Relaxed structures: P63/mmc Mg(0001) on Fd-3m Mg2GeO4(110)

11 cells of Mg(0001) on 2 of Mg2GeO4(110), with [5-4-10] along [001]; the film is strained by +4.1% and −2.4% in the plane and −0.4% along its normal. The learned potential PET-MAD placed the film on the substrate, for up to three pairs of terminations. DFT then relaxed up to 6 Å on each side of the interface, with the rest of the substrate held and the rest of the film rigid, and the same atoms of each slab alone.

The interface (Ge28Mg111O112), relaxed in r2SCAN+rVV10:
251
Lattice="0 8.2208 0 -11.626 0 0 0 0 46.08" pbc="T T F"
O -8.719 1.043 6.83
O -2.906 1.043 6.83
O -8.722 5.51 6.919
O -2.909 5.51 6.919
Mg -8.721 7.395 6.857
Mg -2.908 7.395 6.857
Ge -8.721 2.056 8.212
Ge -2.908 2.056 8.212
Mg -10.037 5.014 8.233
Mg -7.405 5.012 8.231
Mg -4.224 5.014 8.233
Mg -1.592 5.012 8.231
O -10.215 7.191 8.234
O -7.223 7.188 8.232
O -4.402 7.191 8.234
O -1.41 7.188 8.232
O -10.149 3.071 8.316
O -7.294 3.071 8.318
O -4.336 3.071 8.316
O -1.481 3.071 8.318
Ge -5.813 8.011 8.702
Ge 0 8.011 8.702
Mg -5.814 3.098 9.61
Mg -0.001 3.098 9.61
O -5.815 5.191 9.637
O -0.002 5.191 9.637
O -8.72 0.982 9.745
O -2.907 0.982 9.745
Mg -8.721 7.173 9.742
Mg -2.908 7.173 9.742
O -5.814 1.071 9.821
O -0.001 1.071 9.821
O -8.72 5.163 9.79
O -2.907 5.163 9.79
Mg -10.137 1.073 11.212
Mg -7.302 1.074 11.212
Mg -4.324 1.073 11.212
Mg -1.489 1.074 11.212
O -10.188 3.105 11.205
O -7.252 3.105 11.205
O -4.375 3.105 11.205
O -1.439 3.105 11.205
Ge -8.72 4.101 11.197
Ge -2.907 4.101 11.197
Ge -5.815 6.112 11.179
Ge -0.002 6.112 11.179
O -10.208 7.195 11.155
O -7.233 7.195 11.155
O -4.395 7.195 11.155
O -1.42 7.195 11.155
O -8.72 1.026 12.648
O -5.813 1.03 12.648
O -2.906 1.026 12.648
O 0 1.03 12.648
Mg -5.813 3.083 12.65
Mg 0 3.083 12.65
O -8.72 5.14 12.653
O -5.813 5.136 12.653
O -2.906 5.14 12.653
O 0 5.136 12.653
Mg -8.72 7.193 12.65
Mg -2.906 7.193 12.65
Ge -5.813 0 14.104
Ge 0 0 14.104
Ge -8.72 2.055 14.104
Ge -2.906 2.055 14.104
O -10.175 3.085 14.104
O -7.263 3.085 14.104
O -4.362 3.085 14.104
O -1.45 3.085 14.104
Mg -10.173 5.138 14.104
Mg -7.266 5.138 14.104
Mg -4.36 5.138 14.104
Mg -1.453 5.138 14.104
O -10.17 7.191 14.104
O -7.269 7.191 14.104
O -4.357 7.191 14.104
O -1.456 7.191 14.104
O -8.72 1.026 15.56
O -5.813 1.03 15.56
O -2.906 1.026 15.56
O 0 1.03 15.56
Mg -5.813 3.083 15.557
Mg 0 3.083 15.557
O -8.72 5.14 15.554
O -5.813 5.136 15.554
O -2.906 5.14 15.554
O 0 5.136 15.554
Mg -8.72 7.193 15.557
Mg -2.906 7.193 15.557
Mg -10.173 1.028 17.01
Mg -7.266 1.028 17.01
Mg -4.36 1.028 17.01
Mg -1.453 1.028 17.01
O -10.175 3.081 17.01
O -7.263 3.081 17.01
O -4.362 3.081 17.01
O -1.45 3.081 17.01
Ge -8.72 4.11 17.01
Ge -2.906 4.11 17.01
Ge -5.813 6.166 17.01
Ge 0 6.166 17.01
O -10.17 7.195 17.01
O -7.269 7.195 17.01
O -4.357 7.195 17.01
O -1.456 7.195 17.01
O -8.72 1.026 18.461
O -5.813 1.03 18.461
O -2.906 1.026 18.461
O 0 1.03 18.461
Mg -5.813 3.083 18.463
Mg 0 3.083 18.463
O -8.72 5.14 18.466
O -5.813 5.136 18.466
O -2.906 5.14 18.466
O 0 5.136 18.466
Mg -8.72 7.193 18.463
Mg -2.906 7.193 18.463
Ge -5.813 0 19.917
Ge 0 0 19.917
Ge -8.72 2.055 19.917
Ge -2.906 2.055 19.917
O -10.175 3.085 19.917
O -7.263 3.085 19.917
O -4.362 3.085 19.917
O -1.45 3.085 19.917
Mg -10.173 5.138 19.917
Mg -7.266 5.138 19.917
Mg -4.36 5.138 19.917
Mg -1.453 5.138 19.917
O -10.17 7.191 19.917
O -7.269 7.191 19.917
O -4.357 7.191 19.917
O -1.456 7.191 19.917
O -8.72 1.026 21.373
O -5.813 1.03 21.373
O -2.906 1.026 21.373
O 0 1.03 21.373
Mg -5.813 3.083 21.37
Mg 0 3.083 21.37
O -8.72 5.14 21.367
O -5.813 5.136 21.367
O -2.906 5.14 21.367
O 0 5.136 21.367
Mg -8.72 7.193 21.37
Mg -2.906 7.193 21.37
Mg -10.185 1.019 22.833
Mg -7.253 1.019 22.832
Mg -4.373 1.019 22.831
Mg -1.439 1.019 22.832
O -10.172 3.087 22.832
O -7.266 3.087 22.833
O -4.36 3.086 22.831
O -1.452 3.086 22.832
Ge -8.719 4.098 22.794
Ge -2.906 4.095 22.79
Ge -11.625 6.167 22.833
Ge -5.813 6.167 22.832
O -10.164 7.178 22.831
O -7.274 7.177 22.83
O -4.353 7.178 22.83
O -1.459 7.177 22.83
O -11.625 1.032 24.237
O -5.813 1.032 24.233
O -2.906 5.109 24.247
O -8.719 1.055 24.298
O -2.905 1.054 24.292
Mg -11.623 3.072 24.285
Mg -5.814 3.071 24.286
O -11.622 5.13 24.303
O -8.718 5.108 24.257
O -5.814 5.129 24.302
Mg -8.718 7.205 24.297
Mg -2.907 7.207 24.294
Ge -8.718 2.106 25.723
Ge -2.904 2.106 25.717
Mg -10.113 5.153 25.68
Mg -7.321 5.153 25.679
Mg -4.301 5.151 25.667
Mg -1.511 5.152 25.664
O -1.448 7.162 25.748
O -10.203 3.104 25.818
O -7.234 3.104 25.819
O -4.39 3.102 25.814
O -1.418 3.105 25.815
O -10.174 7.164 25.753
O -7.26 7.163 25.753
O -4.364 7.162 25.75
Ge -5.811 0.088 25.857
Ge 0 0.085 25.858
Mg -8.714 7.412 27.149
Mg -2.907 7.404 27.146
O -8.718 1.186 27.216
O -2.903 1.182 27.206
Mg -11.624 2.466 27.175
Mg -5.811 2.459 27.174
O -8.718 5.332 27.249
O -2.904 5.316 27.222
Mg -4.317 5.031 28.654
Mg -1.486 5.043 28.653
Mg -10.135 5.093 28.692
Mg -7.303 5.054 28.684
Mg -8.718 1.726 29.11
Mg -2.909 1.744 29.09
Mg -0.01 7.998 29.202
Mg -5.825 8.006 29.275
Mg -5.811 2.936 30.205
Mg -0.001 2.955 30.181
Mg -2.888 6.96 30.527
Mg -8.643 6.93 30.696
Mg -8.825 3.938 31.421
Mg -2.907 3.897 31.461
Mg -5.642 5.807 31.603
Mg -0.025 5.892 31.623
Mg -10.241 0.892 31.807
Mg -4.338 0.93 31.84
Mg -1.441 0.945 31.795
Mg -7.321 1.056 31.88
Mg -8.936 0.293 34.296
Mg -5.766 1.041 34.296
Mg -2.595 1.788 34.296
Mg -11.05 2.535 34.296
Mg -7.88 3.283 34.296
Mg -4.709 4.03 34.296
Mg -1.538 4.777 34.296
Mg -9.993 5.525 34.296
Mg -6.823 6.272 34.296
Mg -3.652 7.02 34.296
Mg -0.481 7.767 34.296
Mg -10.714 0.711 36.88
Mg -7.543 1.458 36.88
Mg -4.372 2.205 36.88
Mg -1.202 2.953 36.88
Mg -9.657 3.7 36.88
Mg -6.486 4.447 36.88
Mg -3.316 5.195 36.88
Mg -0.145 5.942 36.88
Mg -8.6 6.689 36.88
Mg -5.429 7.437 36.88
Mg -2.259 8.184 36.88
Mg -8.938 0.295 39.482
Mg -5.768 1.043 39.482
Mg -2.597 1.79 39.482
Mg -11.052 2.537 39.482
Mg -7.882 3.285 39.482
Mg -4.711 4.032 39.482
Mg -1.54 4.779 39.482
Mg -9.995 5.527 39.482
Mg -6.825 6.274 39.482
Mg -3.654 7.021 39.482
Mg -0.483 7.769 39.482

The strained slab of P63/mmc Mg(0001) alone (Mg55), relaxed in r2SCAN+rVV10:
55
Lattice="0 8.2208 0 -11.626 0 0 0 0 24" pbc="T T F"
Mg -8.947 0.285 6.822
Mg -5.776 1.032 6.823
Mg -2.605 1.779 6.823
Mg -11.06 2.527 6.821
Mg -7.89 3.273 6.821
Mg -4.719 4.021 6.822
Mg -1.548 4.769 6.822
Mg -10.004 5.516 6.821
Mg -6.833 6.263 6.821
Mg -3.663 7.01 6.82
Mg -0.491 7.758 6.821
Mg -10.719 0.678 9.446
Mg -7.548 1.426 9.447
Mg -4.377 2.174 9.447
Mg -1.206 2.921 9.446
Mg -9.661 3.668 9.446
Mg -6.49 4.415 9.446
Mg -3.32 5.163 9.447
Mg -0.149 5.91 9.447
Mg -8.604 6.657 9.446
Mg -5.433 7.405 9.446
Mg -2.263 8.152 9.445
Mg -8.944 0.287 11.999
Mg -5.774 1.035 11.999
Mg -2.603 1.782 11.999
Mg -11.058 2.529 11.999
Mg -7.888 3.277 11.999
Mg -4.717 4.024 11.999
Mg -1.546 4.771 11.999
Mg -10.001 5.519 11.999
Mg -6.831 6.266 11.999
Mg -3.66 7.013 11.999
Mg -0.489 7.761 11.999
Mg -10.722 0.705 14.583
Mg -7.551 1.452 14.583
Mg -4.38 2.199 14.583
Mg -1.21 2.947 14.583
Mg -9.665 3.694 14.583
Mg -6.494 4.441 14.583
Mg -3.324 5.189 14.583
Mg -0.153 5.936 14.583
Mg -8.608 6.683 14.583
Mg -5.437 7.431 14.583
Mg -2.267 8.178 14.583
Mg -8.947 0.289 17.185
Mg -5.776 1.036 17.185
Mg -2.605 1.784 17.185
Mg -11.06 2.531 17.185
Mg -7.89 3.279 17.185
Mg -4.719 4.026 17.185
Mg -1.548 4.773 17.185
Mg -10.004 5.521 17.185
Mg -6.833 6.268 17.185
Mg -3.662 7.015 17.185
Mg -0.491 7.763 17.185

The interface (Ge28Mg111O112), relaxed in r2SCAN+rVV10:
251
Lattice="0 8.2208 0 -11.626 0 0 0 0 46.08" pbc="T T F"
O -6.101 0.49 6.778
O -0.288 0.49 6.778
Mg -7.894 8.115 6.85
Mg -2.081 8.115 6.85
O -9.129 1.212 7.111
O -3.316 1.212 7.111
Ge -11.488 8.104 8.312
Ge -5.675 8.104 8.312
O -7.392 3.234 8.447
O -1.579 3.234 8.447
O -10.111 7.002 8.377
O -7.237 6.987 8.361
O -4.298 7.002 8.377
O -1.424 6.987 8.361
Ge -8.827 2.208 8.451
Ge -3.014 2.208 8.451
O -10.192 3.309 8.503
O -4.379 3.309 8.503
Mg -10.186 5.15 8.846
Mg -7.297 5.1 8.789
Mg -4.373 5.15 8.846
Mg -1.484 5.1 8.789
Mg -5.872 2.958 9.735
Mg -0.059 2.958 9.735
O -11.584 0.932 9.786
O -5.771 0.932 9.786
Mg -8.691 7.283 9.825
Mg -2.878 7.283 9.825
O -8.711 1.078 9.904
O -2.898 1.078 9.904
O -5.85 5.124 10.048
O -0.037 5.124 10.048
O -8.718 5.2 10.077
O -2.905 5.2 10.077
Mg -10.166 1.031 11.344
Mg -7.264 1.029 11.35
Mg -4.353 1.031 11.344
Mg -1.452 1.029 11.35
O -10.188 3.066 11.378
O -7.254 3.061 11.371
O -4.375 3.066 11.378
O -1.441 3.061 11.371
Ge -8.723 4.057 11.438
Ge -2.91 4.057 11.438
Ge -5.819 6.214 11.441
Ge -0.006 6.214 11.441
O -10.169 7.21 11.371
O -7.273 7.224 11.373
O -4.356 7.21 11.371
O -1.46 7.224 11.373
O -8.72 1.026 12.836
O -5.813 1.03 12.836
O -2.906 1.026 12.836
O 0 1.03 12.836
Mg -5.813 3.083 12.839
Mg 0 3.083 12.839
O -8.72 5.14 12.841
O -5.813 5.136 12.841
O -2.906 5.14 12.841
O 0 5.136 12.841
Mg -8.72 7.193 12.839
Mg -2.906 7.193 12.839
Ge -5.813 0 14.292
Ge 0 0 14.292
Ge -8.72 2.055 14.292
Ge -2.906 2.055 14.292
O -10.175 3.085 14.292
O -7.263 3.085 14.292
O -4.362 3.085 14.292
O -1.45 3.085 14.292
Mg -10.173 5.138 14.292
Mg -7.266 5.138 14.292
Mg -4.36 5.138 14.292
Mg -1.453 5.138 14.292
O -10.17 7.191 14.292
O -7.269 7.191 14.292
O -4.357 7.191 14.292
O -1.456 7.191 14.292
O -8.72 1.026 15.748
O -5.813 1.03 15.748
O -2.906 1.026 15.748
O 0 1.03 15.748
Mg -5.813 3.083 15.745
Mg 0 3.083 15.745
O -8.72 5.14 15.742
O -5.813 5.136 15.742
O -2.906 5.14 15.742
O 0 5.136 15.742
Mg -8.72 7.193 15.745
Mg -2.906 7.193 15.745
Mg -10.173 1.028 17.198
Mg -7.266 1.028 17.198
Mg -4.36 1.028 17.198
Mg -1.453 1.028 17.198
O -10.175 3.081 17.198
O -7.263 3.081 17.198
O -4.362 3.081 17.198
O -1.45 3.081 17.198
Ge -8.72 4.11 17.198
Ge -2.906 4.11 17.198
Ge -5.813 6.166 17.198
Ge 0 6.166 17.198
O -10.17 7.195 17.198
O -7.269 7.195 17.198
O -4.357 7.195 17.198
O -1.456 7.195 17.198
O -8.72 1.026 18.649
O -5.813 1.03 18.649
O -2.906 1.026 18.649
O 0 1.03 18.649
Mg -5.813 3.083 18.652
Mg 0 3.083 18.652
O -8.72 5.14 18.654
O -5.813 5.136 18.654
O -2.906 5.14 18.654
O 0 5.136 18.654
Mg -8.72 7.193 18.652
Mg -2.906 7.193 18.652
Ge -5.813 0 20.105
Ge 0 0 20.105
Ge -8.72 2.055 20.105
Ge -2.906 2.055 20.105
O -10.175 3.085 20.105
O -7.263 3.085 20.105
O -4.362 3.085 20.105
O -1.45 3.085 20.105
Mg -10.173 5.138 20.105
Mg -7.266 5.138 20.105
Mg -4.36 5.138 20.105
Mg -1.453 5.138 20.105
O -10.17 7.191 20.105
O -7.269 7.191 20.105
O -4.357 7.191 20.105
O -1.456 7.191 20.105
O -8.72 1.026 21.561
O -5.813 1.03 21.561
O -2.906 1.026 21.561
O 0 1.03 21.561
Mg -5.813 3.083 21.558
Mg 0 3.083 21.558
O -8.72 5.14 21.555
O -5.813 5.136 21.555
O -2.906 5.14 21.555
O 0 5.136 21.555
Mg -8.72 7.193 21.558
Mg -2.906 7.193 21.558
Mg -10.18 1.018 23
Mg -7.252 1.022 22.998
Mg -4.362 1.024 23.01
Mg -1.446 1.021 23.004
O -10.172 3.083 23.027
O -7.259 3.087 23.014
O -4.358 3.085 23.031
O -1.45 3.087 23.014
Ge -8.714 4.107 23.002
Ge -2.905 4.113 23.011
Ge -5.809 6.156 23.017
Ge -0.003 6.157 23.015
O -10.179 7.183 23.008
O -7.261 7.181 23.01
O -4.362 7.188 23.016
O -1.453 7.183 23.018
O -8.714 0.991 24.394
O -2.894 1 24.43
Mg -8.721 7.16 24.447
O -5.808 1.029 24.486
O 0 1.018 24.491
Mg -11.62 3.083 24.519
Mg -5.786 3.086 24.536
O -8.735 5.124 24.473
O -2.928 5.13 24.482
O -5.807 5.166 24.506
O -0.007 5.162 24.499
Mg -2.917 7.17 24.475
Ge -8.671 2.15 25.726
Ge -2.831 2.132 25.789
O -10.168 3.084 25.92
O -7.256 3.126 25.855
O -1.428 3.13 25.871
Mg -10.187 5.116 25.941
Mg -7.285 5.109 25.928
Mg -1.484 5.109 25.93
O -10.163 7.177 25.925
O -7.284 7.195 25.927
O -1.484 7.177 25.946
Ge -5.815 8.206 25.932
Ge -0.013 8.179 25.925
O -4.318 3.095 25.952
Mg -4.377 5.148 25.973
O -4.338 7.213 25.965
O -8.804 1.302 27.277
Mg -8.721 7.527 27.319
O -2.961 1.3 27.366
Mg -2.844 7.511 27.432
O -0.053 0.728 27.536
O -5.84 0.842 27.496
Mg -10.535 2.362 27.852
Mg -4.67 2.466 27.881
Mg -7.425 1.837 28.641
Mg -1.72 1.821 28.872
Mg -0.659 4.706 28.995
Mg -6.41 4.889 28.971
Mg -9.374 4.915 29.054
Mg -3.486 5.172 29.082
Mg -11.278 7.666 29.171
Mg -5.355 7.837 29.186
Mg -8.178 7.33 30
Mg -5.541 2.836 31.084
Mg -3.501 0.57 31.526
Mg -8.94 1.88 31.461
Mg -1.54 6.463 31.479
Mg -0.437 1.219 31.648
Mg -2.504 3.54 31.55
Mg -10.994 4.151 31.723
Mg -4.757 5.824 31.71
Mg -7.852 4.885 31.763
Mg -6.504 0.075 31.937
Mg -10.14 7.079 31.913
Mg -1.861 0.116 34.26
Mg -10.316 0.863 34.26
Mg -7.146 1.61 34.26
Mg -3.975 2.358 34.26
Mg -0.804 3.105 34.26
Mg -9.259 3.852 34.26
Mg -6.089 4.6 34.26
Mg -2.918 5.347 34.26
Mg -11.373 6.095 34.26
Mg -8.203 6.842 34.26
Mg -5.032 7.589 34.26
Mg -3.639 0.533 36.843
Mg -0.468 1.28 36.843
Mg -8.923 2.028 36.843
Mg -5.752 2.775 36.843
Mg -2.582 3.522 36.843
Mg -11.037 4.27 36.843
Mg -7.866 5.017 36.843
Mg -4.696 5.764 36.843
Mg -1.525 6.512 36.843
Mg -9.98 7.259 36.843
Mg -6.809 8.007 36.843
Mg -1.863 0.118 39.445
Mg -10.319 0.865 39.445
Mg -7.148 1.612 39.445
Mg -3.977 2.36 39.445
Mg -0.806 3.107 39.445
Mg -9.262 3.854 39.445
Mg -6.091 4.602 39.445
Mg -2.92 5.349 39.445
Mg -11.375 6.096 39.445
Mg -8.205 6.844 39.445
Mg -5.034 7.591 39.445
